Relaxed structures from a DFT study of an adatom of Hf on free-standing monolayer InSe

They can include metastable forms and reference structures, such as a clean host or a free molecule. Learned potentials proposed many of the starting structures, and made any amorphous part.

A slab (HfIn72Se72, charge +2), relaxed in HSE06:
145
Lattice="24.2335 0 0 -12.1167 20.9868 0 0 0 21" pbc="T T F"
Se 0.001 2.506 7.396
Se -9.945 19.733 7.393
Se 9.944 19.732 7.388
Se 4.044 2.335 7.735
Se 8.085 2.336 7.704
Se 12.116 2.33 7.717
Se 16.149 2.336 7.702
Se 20.189 2.338 7.727
Se -2.026 5.844 7.74
Se 2.027 5.842 7.742
Se 6.065 5.833 7.705
Se 10.1 5.83 7.713
Se 14.134 5.831 7.712
Se 18.169 5.835 7.703
Se -4.038 9.331 7.715
Se 0.001 9.338 7.708
Se 4.038 9.33 7.716
Se 8.076 9.327 7.717
Se 12.117 9.324 7.712
Se 16.158 9.328 7.717
Se -6.053 12.823 7.714
Se -2.019 12.825 7.721
Se 2.019 12.824 7.721
Se 6.055 12.822 7.713
Se 10.097 12.816 7.701
Se 14.138 12.816 7.701
Se -8.068 16.309 7.737
Se -4.028 16.317 7.706
Se 0 16.322 7.72
Se 4.028 16.316 7.704
Se 8.068 16.307 7.73
Se 12.12 16.314 7.725
Se -6.043 19.82 7.739
Se -2.016 19.818 7.715
Se 2.015 19.818 7.713
Se 6.04 19.819 7.73
In 12.114 20.983 8.126
In -1.979 3.484 8.883
In 1.978 3.483 8.887
In -10.088 17.53 8.88
In 10.088 17.526 8.872
In -8.11 20.957 8.885
In 8.106 20.959 8.873
In 8.11 0.018 8.973
In 12.117 0.001 8.973
In 16.124 0.017 8.969
In 6.099 3.52 8.966
In 10.106 3.505 8.97
In 14.127 3.505 8.969
In 18.136 3.521 8.962
In 0 7.031 8.97
In 4.071 7.013 8.974
In 8.089 6.998 8.97
In 12.117 6.995 8.971
In 16.144 6.999 8.969
In 20.163 7.014 8.972
In -6.058 10.493 8.973
In -2.02 10.497 8.975
In 2.021 10.497 8.976
In 6.059 10.492 8.974
In 10.1 10.481 8.968
In 14.134 10.481 8.968
In 12.118 13.944 8.96
In -4.035 13.988 8.974
In 0.001 13.991 8.977
In 4.036 13.987 8.973
In 8.078 13.954 8.969
In 16.157 13.954 8.97
In -6.027 17.47 8.968
In -2.015 17.487 8.974
In 2.015 17.487 8.973
In 6.028 17.471 8.962
In 0.013 0.007 10.875
In 4.095 0.033 11.72
In 20.135 0.039 11.706
In 2.076 3.529 11.722
In 22.156 3.531 11.717
In 10.102 17.417 11.705
In 14.136 17.421 11.715
In 8.118 0.019 11.769
In 12.118 0.001 11.776
In 16.119 0.019 11.766
In 6.123 3.534 11.765
In 10.111 3.507 11.774
In 14.124 3.507 11.772
In 18.111 3.535 11.761
In 0 7.026 11.761
In 4.076 7.02 11.771
In 8.093 7.001 11.774
In 12.117 6.995 11.772
In 16.141 7.002 11.772
In 20.159 7.02 11.769
In -6.059 10.492 11.776
In -2.018 10.497 11.777
In 2.02 10.497 11.778
In 6.061 10.493 11.776
In 10.1 10.477 11.772
In 14.135 10.477 11.772
In 8.077 13.95 11.766
In 12.118 13.916 11.759
In 16.159 13.947 11.767
In -4.035 13.99 11.776
In 0.001 13.991 11.777
In 4.037 13.99 11.775
In -6.032 17.473 11.759
In -2.016 17.487 11.776
In 2.018 17.487 11.775
In 6.035 17.475 11.753
Se 4.047 2.335 12.982
Se 8.088 2.336 13.042
Se 12.118 2.331 13.031
Se 16.148 2.336 13.039
Se 20.187 2.335 12.977
Se -2.027 5.818 12.988
Se 2.028 5.818 12.99
Se 6.068 5.835 13.043
Se 10.101 5.831 13.033
Se 14.134 5.831 13.032
Se 18.166 5.835 13.04
Se -4.038 9.329 13.038
Se 0.001 9.325 13.042
Se 4.039 9.33 13.038
Se 8.078 9.328 13.031
Se 12.117 9.324 13.032
Se 16.156 9.327 13.031
Se -6.056 12.825 13.037
Se -2.019 12.825 13.033
Se 2.022 12.826 13.032
Se 6.059 12.827 13.036
Se 10.098 12.816 13.038
Se 14.137 12.814 13.039
Se -8.092 16.321 12.986
Se -4.04 16.324 13.04
Se 0.002 16.324 13.032
Se 4.045 16.326 13.037
Se 8.096 16.326 12.983
Se 12.117 16.314 12.975
Se -6.064 19.833 12.987
Se -2.017 19.819 13.037
Se 2.021 19.819 13.035
Se 6.07 19.834 12.983
Se -9.95 19.734 13.25
Se 9.971 19.747 13.216
Se -0.001 2.504 13.253
Hf 0.011 0.006 13.612

A slab (HfIn72Se72, charge +1, net moment 1 μB), relaxed in HSE06:
145
Lattice="24.2335 0 0 -12.1167 20.9868 0 0 0 21" pbc="T T F"
Se -9.892 19.74 7.448
Se 0 2.508 7.532
Se 9.891 19.74 7.458
Se 8.089 2.347 7.841
Se 16.146 2.345 7.843
Se 18.167 5.844 7.85
Se 4.047 2.345 7.874
Se 12.117 2.34 7.86
Se 20.188 2.34 7.879
Se -2.025 5.835 7.884
Se 2.028 5.837 7.885
Se 6.068 5.847 7.854
Se 10.101 5.848 7.864
Se 14.132 5.847 7.861
Se -4.039 9.334 7.865
Se 0.003 9.335 7.86
Se 4.043 9.335 7.873
Se 8.082 9.348 7.882
Se 12.115 9.347 7.876
Se 16.151 9.347 7.873
Se -6.061 12.835 7.87
Se -2.018 12.825 7.871
Se 2.024 12.826 7.877
Se 6.062 12.835 7.882
Se 10.104 12.846 7.88
Se 14.126 12.846 7.874
Se -8.087 16.331 7.922
Se -4.028 16.319 7.852
Se 0.003 16.323 7.868
Se 4.032 16.318 7.862
Se 8.086 16.331 7.934
Se -6.028 19.824 7.883
Se -2.01 19.822 7.85
Se 2.013 19.821 7.854
Se 6.032 19.823 7.895
Se 12.114 16.369 7.958
In 12.119 20.973 8.254
In -1.965 3.467 9.045
In 1.966 3.468 9.043
In -8.125 20.953 9.01
In 8.127 20.952 9.024
In 8.114 0.025 9.108
In 12.118 0.005 9.111
In 16.121 0.025 9.113
In 6.092 3.523 9.104
In 10.104 3.515 9.111
In 14.131 3.515 9.11
In 18.143 3.522 9.104
In 0.001 7.017 9.117
In 4.06 7.008 9.124
In 8.086 7.011 9.123
In 12.117 7.012 9.123
In 16.148 7.011 9.116
In 20.175 7.008 9.118
In -6.056 10.503 9.123
In -2.018 10.495 9.122
In 2.02 10.495 9.128
In 6.057 10.503 9.135
In 10.102 10.51 9.136
In 14.133 10.509 9.13
In -4.035 13.994 9.123
In 0.001 13.992 9.125
In 4.038 13.995 9.134
In 8.081 13.98 9.15
In 16.154 13.979 9.138
In -6.028 17.479 9.121
In -2.016 17.492 9.114
In 2.018 17.493 9.119
In 6.029 17.48 9.135
In -10.093 17.637 9.068
In 10.092 17.637 9.077
In 12.117 13.988 9.151
In 12.112 20.15 10.835
In 4.064 0.018 11.852
In 8.12 0.024 11.9
In 12.117 0.006 11.912
In 16.114 0.025 11.905
In 20.172 0.017 11.867
In 2.026 3.474 11.865
In 6.109 3.53 11.9
In 10.106 3.514 11.913
In 14.128 3.514 11.912
In 18.126 3.53 11.9
In 22.209 3.474 11.867
In 0 7.001 11.91
In 4.056 6.999 11.92
In 8.087 7.009 11.924
In 12.117 7.009 11.922
In 16.148 7.009 11.918
In 20.179 6.999 11.914
In -6.051 10.494 11.924
In -2.016 10.489 11.923
In 2.016 10.489 11.929
In 6.052 10.494 11.936
In 10.1 10.502 11.939
In 14.135 10.502 11.933
In -4.034 13.993 11.924
In 0 13.99 11.923
In 4.035 13.993 11.936
In 8.072 13.967 11.942
In 12.117 13.964 11.946
In 16.162 13.967 11.93
In -6.029 17.476 11.91
In -2.016 17.491 11.916
In 2.017 17.491 11.921
In 6.031 17.478 11.925
In -10.09 17.552 11.927
In 10.093 17.554 11.937
Se 4.048 2.333 13.104
Se 20.186 2.336 13.109
Se -2.021 5.791 13.131
Se 2.02 5.79 13.131
Se -8.071 16.322 13.144
Se 12.121 16.365 13.131
Se -6.049 19.846 13.11
Se 6.047 19.848 13.121
Se 8.088 2.343 13.175
Se 12.117 2.338 13.165
Se 16.146 2.345 13.177
Se 6.067 5.833 13.183
Se 10.101 5.838 13.177
Se 14.135 5.839 13.174
Se 18.167 5.835 13.179
Se -4.033 9.318 13.179
Se -0.001 9.313 13.185
Se 4.032 9.317 13.187
Se 8.078 9.334 13.186
Se 12.119 9.334 13.187
Se 16.158 9.335 13.178
Se -6.048 12.823 13.187
Se -2.018 12.82 13.176
Se 2.016 12.82 13.182
Se 6.049 12.823 13.199
Se 10.099 12.832 13.213
Se 14.14 12.832 13.206
Se -4.028 16.325 13.186
Se -0.001 16.326 13.172
Se 4.027 16.326 13.197
Se 8.075 16.322 13.154
Se -2.014 19.825 13.174
Se 2.012 19.826 13.177
Se 0.001 2.421 13.356
Se -9.819 19.75 13.532
Hf 12.113 20.862 13.504
Se 9.812 19.744 13.552

A slab (HfIn72Se72, charge +1, net moment 1 μB), relaxed in HSE06:
145
Lattice="24.2335 0 0 -12.1167 20.9868 0 0 0 21" pbc="T T F"
Se 0.006 2.399 7.037
Se -9.996 19.749 7.031
Se 20.193 2.395 7.059
Se 10.1 19.746 7.075
Se 5.96 19.752 7.053
Se 4.057 2.344 7.182
Se 8.084 2.341 7.216
Se 12.112 2.34 7.219
Se 16.136 2.342 7.189
Se 6.069 5.85 7.23
Se 10.097 5.847 7.243
Se 14.125 5.849 7.234
Se -2.02 5.873 7.186
Se 2.033 5.863 7.221
Se 18.16 5.86 7.223
Se -4.046 9.348 7.227
Se 0.005 9.349 7.226
Se -6.071 12.829 7.244
Se -2.02 12.827 7.232
Se 2.03 12.831 7.246
Se -8.076 16.302 7.211
Se -4.034 16.313 7.213
Se -0.004 16.314 7.217
Se 4.038 16.305 7.219
Se -6.026 19.809 7.184
Se -2.019 19.82 7.208
Se 1.99 19.809 7.192
Se 12.108 9.35 7.269
Se 16.139 9.348 7.252
Se 4.054 9.35 7.25
Se 8.084 9.35 7.269
Se 10.096 12.848 7.281
Se 6.085 12.858 7.277
Se 14.107 12.857 7.276
Se 12.016 16.393 7.447
Se 8.176 16.395 7.452
In -12.039 20.98 8.123
In 8.018 20.97 8.126
In -2.01 3.508 8.333
In 2.009 3.493 8.362
In 18.183 3.493 8.369
In -8.068 20.966 8.386
In 4.026 20.969 8.399
In 8.085 0.001 8.462
In 12.107 0.001 8.466
In 6.073 3.512 8.463
In 10.096 3.509 8.48
In 14.12 3.512 8.469
In -4.043 7.022 8.461
In 0.003 7.023 8.461
In 4.062 7.019 8.49
In 8.083 7.013 8.504
In 12.109 7.013 8.506
In 16.131 7.018 8.493
In -6.066 10.505 8.498
In -2.02 10.504 8.487
In 2.026 10.505 8.498
In 6.068 10.519 8.52
In 10.096 10.517 8.535
In 14.124 10.519 8.521
In -8.083 13.996 8.51
In -4.041 13.993 8.486
In 0 13.993 8.488
In 4.042 13.996 8.513
In -10.058 17.506 8.472
In -6.055 17.48 8.455
In -2.02 17.488 8.467
In 2.015 17.48 8.462
In 6.02 17.502 8.484
In 8.096 13.993 8.573
In 12.097 13.994 8.572
In 10.099 17.682 8.777
In 8.125 20.818 10.895
In 12.027 20.811 10.885
In -2.009 3.59 11.141
In 2.111 3.507 11.177
In 18.071 3.515 11.182
In -8.108 20.962 11.185
In 4.056 20.964 11.198
In 8.071 -0.002 11.26
In 6.073 3.502 11.264
In 10.095 3.502 11.281
In 14.116 3.503 11.271
In -4.05 7.013 11.259
In 0.008 7.012 11.258
In 4.052 6.999 11.291
In 8.079 7.001 11.304
In 12.111 7.002 11.306
In 16.14 7 11.295
In -6.063 10.5 11.298
In -2.021 10.495 11.287
In 2.021 10.499 11.297
In 6.057 10.503 11.322
In 10.096 10.507 11.338
In 14.134 10.505 11.323
In -8.083 13.999 11.311
In -4.04 13.994 11.286
In -0.002 13.993 11.287
In 4.04 13.996 11.315
In -10.073 17.493 11.269
In -6.057 17.485 11.256
In -2.022 17.49 11.266
In 2.013 17.483 11.263
In 6.029 17.487 11.281
In -0.001 20.985 11.264
In 8.09 13.983 11.363
In 12.101 13.986 11.362
In 10.097 17.765 11.704
Se -10.203 19.887 12.393
Se 6.148 19.883 12.412
Se -0.077 2.287 12.5
Se 4.023 2.299 12.481
Se 8.07 2.326 12.526
Se 12.118 2.326 12.529
Se 16.167 2.303 12.492
Se 20.277 2.266 12.473
Se -2.022 5.818 12.503
Se 2.002 5.779 12.501
Se 6.052 5.815 12.546
Se 14.138 5.817 12.549
Se 18.191 5.781 12.508
Se -4.039 9.314 12.542
Se -0.003 9.313 12.542
Se -2.022 12.822 12.541
Se -8.066 16.345 12.546
Se -4.041 16.333 12.526
Se -0.004 16.332 12.529
Se -6.096 19.833 12.484
Se -2.024 19.825 12.519
Se 2.047 19.831 12.494
Se 10.095 5.823 12.553
Se 4.027 9.315 12.558
Se 8.071 9.323 12.573
Se 12.121 9.324 12.574
Se 16.165 9.316 12.559
Se -6.055 12.829 12.552
Se 2.011 12.826 12.553
Se 6.043 12.828 12.591
Se 10.096 12.821 12.634
Se 14.148 12.83 12.589
Se 4.021 16.341 12.555
Se 8.026 16.339 12.579
Se 12.169 16.343 12.578
Hf 22.224 0.515 12.951
Se 10.063 19.288 13.969

A slab (HfIn72Se72), relaxed in HSE06:
145
Lattice="24.2335 0 0 -12.1167 20.9868 0 0 0 21" pbc="T T F"
Se 9.845 19.675 7.446
Se -0.051 2.528 7.485
Se -9.957 19.682 7.497
Se 8.07 2.325 7.948
Se 12.101 2.331 7.926
Se 16.134 2.338 7.882
Se 20.182 2.338 7.89
Se 10.085 5.823 7.935
Se 14.126 5.83 7.912
Se 18.168 5.839 7.889
Se -2.023 5.866 7.947
Se -4.039 9.337 7.908
Se 0.005 9.316 7.933
Se 4.025 9.294 7.947
Se 8.069 9.313 7.926
Se 12.112 9.318 7.912
Se 16.157 9.328 7.914
Se -6.05 12.82 7.907
Se -2.021 12.823 7.925
Se 2.01 12.81 7.925
Se 6.039 12.799 7.902
Se 10.092 12.803 7.882
Se 14.141 12.813 7.888
Se -8.05 16.302 7.946
Se -4.044 16.33 7.93
Se -0.016 16.321 7.924
Se 4.008 16.304 7.884
Se 8.045 16.28 7.88
Se 12.116 16.309 7.89
Se -2.052 19.824 7.944
Se 1.988 19.817 7.901
Se 6.004 19.813 7.879
Se 4.049 2.335 7.972
Se 2.018 5.754 8.008
Se 6.048 5.826 7.95
Se -6.116 19.852 7.999
In 11.985 20.919 8.362
In -1.945 3.462 9.041
In 10.07 17.547 9.012
In -10.092 17.569 9.046
In 8.115 20.934 9.012
In 16.119 0.009 9.14
In 18.151 3.507 9.13
In 8.068 13.954 9.14
In 12.112 13.965 9.13
In 6.028 17.471 9.118
In 8.041 -0.002 9.214
In 1.889 3.277 9.164
In 6.067 3.503 9.213
In 10.086 3.492 9.193
In 14.125 3.498 9.162
In 0.029 6.987 9.202
In 4.017 6.961 9.219
In 8.067 6.988 9.194
In 12.108 6.99 9.174
In 16.15 6.993 9.159
In 20.173 7.012 9.164
In -6.054 10.496 9.167
In -2.016 10.487 9.173
In 2.016 10.483 9.191
In 6.044 10.476 9.176
In 10.092 10.483 9.163
In 14.132 10.489 9.159
In -4.042 13.995 9.173
In -0.003 13.988 9.176
In 4.032 13.982 9.16
In 16.159 13.965 9.163
In -6.05 17.514 9.198
In -2.03 17.49 9.188
In 2.009 17.486 9.159
In -8.316 20.977 9.157
In -0.021 20.983 9.175
In 1.003 0.582 10.73
In 20.241 0.008 11.831
In 10.127 17.524 11.832
In 16.157 0.013 11.934
In -2.001 3.497 11.878
In 18.148 3.517 11.925
In 8.09 13.985 11.934
In 12.12 13.958 11.925
In -10.088 17.505 11.882
In 6.063 17.492 11.91
In 12.136 -0.002 11.973
In 6.083 3.512 12.006
In 10.098 3.497 11.993
In 14.136 3.5 11.963
In 1.996 3.601 12.002
In 0.029 7.028 11.998
In 4.05 7.028 12.017
In 8.078 6.997 11.994
In 12.115 6.994 11.972
In 16.153 6.995 11.959
In 20.177 7.013 11.955
In -6.053 10.496 11.967
In -2.017 10.5 11.973
In 2.024 10.504 11.991
In 6.067 10.512 11.974
In 10.099 10.491 11.963
In 14.135 10.491 11.959
In -4.032 13.991 11.972
In 0.007 13.995 11.975
In 4.049 14.002 11.96
In 16.163 13.965 11.954
In -6.018 17.498 11.994
In -2.009 17.488 11.989
In 2.033 17.492 11.96
In -8.017 20.924 11.997
In -4.007 20.981 12.012
Se 20.209 2.317 13.103
Se 12.111 16.342 13.104
Se 8.125 16.354 13.121
Se 6.109 19.846 13.121
Se 4.013 2.32 13.167
Se 12.131 2.331 13.23
Se 16.166 2.333 13.207
Se -2.032 5.812 13.162
Se 10.106 5.834 13.241
Se 14.14 5.83 13.219
Se 18.172 5.823 13.214
Se -4.039 9.33 13.229
Se 8.084 9.34 13.23
Se 12.119 9.33 13.22
Se 16.155 9.327 13.213
Se -6.055 12.823 13.228
Se -2.014 12.829 13.228
Se 2.034 12.845 13.229
Se 10.104 12.833 13.207
Se 14.129 12.826 13.213
Se 6.078 12.853 13.217
Se -8.097 16.318 13.162
Se -4.018 16.304 13.25
Se 0.024 16.327 13.228
Se 4.067 16.34 13.206
Se -1.976 19.817 13.249
Se 2.052 19.824 13.216
Hf 0.1 0.051 13.323
Se 8.09 2.334 13.267
Se 6.067 5.839 13.268
Se 2.037 5.94 13.328
Se -0.007 9.358 13.252
Se 4.058 9.37 13.252
Se -5.963 19.786 13.314
Se 9.994 19.761 13.339
Se -0.044 2.594 13.545
Se -9.885 19.646 13.554

A slab (HfIn72Se72), relaxed in HSE06:
145
Lattice="24.2335 0 0 -12.1167 20.9868 0 0 0 21" pbc="T T F"
Se 0.006 2.375 6.929
Se 20.177 2.378 6.919
Se -9.99 19.747 6.882
Se 5.943 19.747 6.884
Se -6.016 19.8 7.031
Se -2.023 19.811 7.049
Se 1.968 19.8 7.031
Se 10.09 19.815 6.986
Se 4.053 2.347 7.055
Se 8.081 2.347 7.073
Se 12.105 2.347 7.073
Se 16.133 2.346 7.056
Se -2.024 5.842 7.067
Se 2.034 5.846 7.102
Se 18.151 5.847 7.103
Se 6.069 5.858 7.105
Se 10.093 5.862 7.114
Se 14.117 5.857 7.105
Se -4.05 9.325 7.1
Se 0.003 9.325 7.1
Se 4.058 9.346 7.133
Se 16.128 9.347 7.133
Se -6.073 12.813 7.109
Se -2.024 12.804 7.097
Se 2.026 12.813 7.109
Se -8.077 16.296 7.078
Se -4.036 16.296 7.071
Se -0.011 16.296 7.071
Se 4.03 16.297 7.079
Se 8.086 9.368 7.151
Se 12.1 9.367 7.151
Se 6.093 12.869 7.159
Se 10.093 12.878 7.172
Se 14.093 12.87 7.158
Se 8.179 16.425 7.32
Se 12.007 16.429 7.323
In -12.014 20.969 8.083
In 7.964 20.976 8.08
In 22.206 3.462 8.219
In -8.069 20.953 8.234
In 4.021 20.952 8.236
In 8.087 -0.001 8.307
In 12.1 -0.001 8.307
In 1.992 3.473 8.256
In 6.066 3.511 8.329
In 10.093 3.515 8.339
In 14.12 3.512 8.329
In 18.195 3.472 8.255
In -0.004 6.993 8.338
In 20.191 6.994 8.338
In -4.044 13.977 8.345
In -0.004 13.977 8.346
In -10.059 17.523 8.344
In -6.056 17.476 8.311
In -2.023 17.481 8.316
In 2.008 17.477 8.311
In 6.014 17.521 8.344
In 4.053 7.01 8.371
In 8.08 7.026 8.378
In 12.107 7.025 8.378
In 16.132 7.01 8.371
In -2.024 10.48 8.355
In 2.018 10.491 8.369
In 6.066 10.534 8.401
In 10.093 10.549 8.417
In 14.12 10.535 8.401
In 18.168 10.491 8.368
In -8.082 13.995 8.376
In 4.035 13.995 8.376
In 8.094 14.044 8.458
In 12.092 14.046 8.458
In 10.09 17.745 8.687
In 12.147 20.648 10.843
In 8.045 20.662 10.84
In 22.204 3.498 11.029
In -8.043 20.951 11.032
In 3.997 20.951 11.034
In 2.052 3.43 11.07
In 18.14 3.424 11.07
In 6.067 3.504 11.127
In 10.094 3.511 11.138
In 14.12 3.504 11.128
In -0.001 6.966 11.135
In 20.188 6.966 11.135
In -4.04 13.972 11.145
In -0.007 13.973 11.145
In -10.049 17.49 11.148
In -6.045 17.477 11.112
In -2.023 17.481 11.116
In 1.999 17.477 11.113
In 6.008 17.491 11.149
In -4.025 20.984 11.103
In -0.019 20.984 11.104
In 4.036 6.979 11.17
In 8.075 7.018 11.178
In 12.111 7.018 11.178
In 16.151 6.978 11.17
In -2.024 10.463 11.155
In 2.011 10.477 11.167
In 6.058 10.527 11.202
In 14.128 10.527 11.202
In 18.176 10.477 11.167
In 10.094 10.552 11.219
In -8.074 13.988 11.175
In 4.029 13.989 11.176
In 8.101 14.083 11.25
In 12.086 14.083 11.249
In 10.093 18.09 11.615
Se 4.039 2.286 12.339
Se 16.15 2.286 12.338
Se -6.039 19.821 12.343
Se 1.994 19.82 12.345
Se -10.029 19.851 12.325
Se 5.989 19.853 12.321
Se -0.099 2.201 12.364
Se 20.286 2.207 12.384
Se 8.075 2.324 12.376
Se 12.112 2.324 12.376
Se 1.996 5.74 12.371
Se 18.191 5.737 12.368
Se -2.023 5.764 12.367
Se 6.057 5.816 12.415
Se 10.093 5.831 12.416
Se 14.13 5.816 12.416
Se -4.04 9.282 12.409
Se -0.007 9.282 12.409
Se 4.028 9.311 12.424
Se 8.074 9.342 12.446
Se 12.113 9.342 12.446
Se 16.159 9.31 12.424
Se -6.049 12.807 12.416
Se -2.023 12.798 12.4
Se 2.002 12.808 12.416
Se -8.037 16.323 12.41
Se -4.032 16.314 12.378
Se -0.014 16.314 12.378
Se 3.993 16.325 12.409
Se 8.057 16.447 12.434
Se 12.131 16.448 12.429
Se -2.023 19.815 12.37
Se 6.052 12.861 12.453
Se 10.094 12.869 12.508
Se 14.135 12.862 12.453
Hf 22.211 0.31 12.735
Se 10.091 19.318 14.118

A slab (HfIn72Se72, charge -1, net moment 1 μB), relaxed in HSE06:
145
Lattice="24.2335 0 0 -12.1167 20.9868 0 0 0 21" pbc="T T F"
Se -0.077 2.543 7.316
Se -9.952 19.651 7.32
Se 9.799 19.649 7.35
Se 8.036 16.269 7.844
Se 5.99 19.812 7.845
Se 4.06 2.344 7.941
Se 12.105 2.337 7.927
Se 16.143 2.346 7.871
Se 20.203 2.348 7.886
Se 10.089 5.825 7.94
Se 14.136 5.837 7.916
Se 18.182 5.845 7.889
Se -4.03 9.332 7.921
Se 8.076 9.315 7.926
Se 12.123 9.324 7.915
Se 16.168 9.335 7.921
Se -6.05 12.831 7.921
Se -2.023 12.823 7.935
Se 2.007 12.802 7.928
Se 6.035 12.788 7.89
Se 10.103 12.807 7.87
Se 14.153 12.823 7.889
Se -0.026 16.324 7.928
Se 3.997 16.299 7.867
Se 12.135 16.323 7.885
Se 1.975 19.82 7.891
Se 8.072 2.322 7.958
Se -2.002 5.849 7.98
Se 6.046 5.83 7.959
Se 0.011 9.297 7.953
Se 4.019 9.27 7.965
Se -8.053 16.328 7.978
Se -4.059 16.347 7.952
Se -2.078 19.833 7.964
Se -6.18 19.88 8.048
Se 2.009 5.692 8.05
In 11.99 20.916 8.152
In -1.868 3.407 9.032
In 10.068 17.562 8.962
In -10.101 17.664 9.033
In 8.126 20.925 8.963
In 16.119 0.01 9.118
In 18.171 3.505 9.123
In 4.032 13.98 9.149
In 8.068 13.955 9.117
In 12.12 13.984 9.122
In 2.006 17.489 9.149
In 6.029 17.472 9.084
In 3.63 0.019 9.157
In 7.994 0 9.239
In 12.083 -0.001 9.172
In 1.829 3.13 9.158
In 6.049 3.493 9.213
In 10.082 3.49 9.197
In 14.135 3.499 9.159
In 3.995 6.922 9.241
In -4.037 6.999 9.179
In 0.052 6.959 9.24
In 8.063 6.987 9.197
In 12.114 6.994 9.174
In 16.167 6.996 9.161
In -6.041 10.504 9.175
In -2.005 10.482 9.183
In 2.017 10.473 9.202
In 6.04 10.465 9.172
In 10.097 10.492 9.158
In 14.142 10.503 9.161
In -8.075 13.991 9.178
In -4.042 14.009 9.182
In -0.004 13.989 9.179
In -2.039 17.497 9.2
In -6.064 17.551 9.237
In 0.9 0.525 10.561
In 20.283 0.01 11.778
In 10.15 17.561 11.777
In 16.173 0.018 11.911
In -1.836 3.423 11.886
In 18.192 3.515 11.914
In 4.059 14.008 11.949
In 8.102 13.998 11.91
In 12.14 13.997 11.913
In 2.044 17.499 11.95
In 6.079 17.501 11.876
In -10.071 17.683 11.886
In 12.144 0.002 11.969
In 6.057 3.497 12.005
In 10.098 3.498 11.996
In 14.155 3.502 11.959
In 1.924 3.616 12.019
In -4.02 6.995 11.968
In 0.058 7.021 12.038
In 4.042 7.02 12.041
In 8.078 6.996 11.996
In 12.125 7.001 11.971
In 16.175 6.997 11.961
In -6.039 10.505 11.974
In -2.004 10.501 11.982
In 2.031 10.505 12.002
In 6.074 10.517 11.969
In 10.11 10.508 11.958
In 14.147 10.51 11.961
In -8.069 14.008 11.967
In -4.026 14.002 11.981
In 0.014 14 11.977
In -6.009 17.526 12.035
In -2.005 17.494 12.001
In -8.03 20.851 12.017
In -4.017 20.979 12.039
Se 20.264 2.315 13.05
Se 12.136 16.391 13.05
Hf 0.102 0.06 13.135
Se 3.996 2.309 13.131
Se 8.146 16.369 13.074
Se 6.132 19.857 13.075
Se 12.146 2.337 13.223
Se 16.193 2.335 13.19
Se -2.007 5.782 13.16
Se 10.117 5.841 13.238
Se 14.154 5.834 13.214
Se 18.189 5.818 13.215
Se -4.028 9.327 13.232
Se 12.129 9.341 13.214
Se 16.164 9.333 13.211
Se 8.097 9.351 13.223
Se -6.054 12.835 13.231
Se -2.006 12.834 13.231
Se 14.133 12.843 13.214
Se 2.048 12.856 13.227
Se 6.092 12.865 13.202
Se 10.118 12.856 13.189
Se 0.04 16.333 13.226
Se -8.113 16.358 13.159
Se 4.085 16.35 13.185
Se 2.069 19.831 13.202
Se 8.093 2.347 13.269
Se 6.079 5.836 13.27
Se 0.001 9.373 13.27
Se 4.074 9.382 13.255
Se -4.001 16.303 13.269
Se -1.957 19.825 13.255
Se 9.985 19.756 13.307
Se 2.055 5.978 13.401
Se -5.918 19.78 13.393
Se -0.001 2.566 13.684
Se -9.895 19.703 13.681
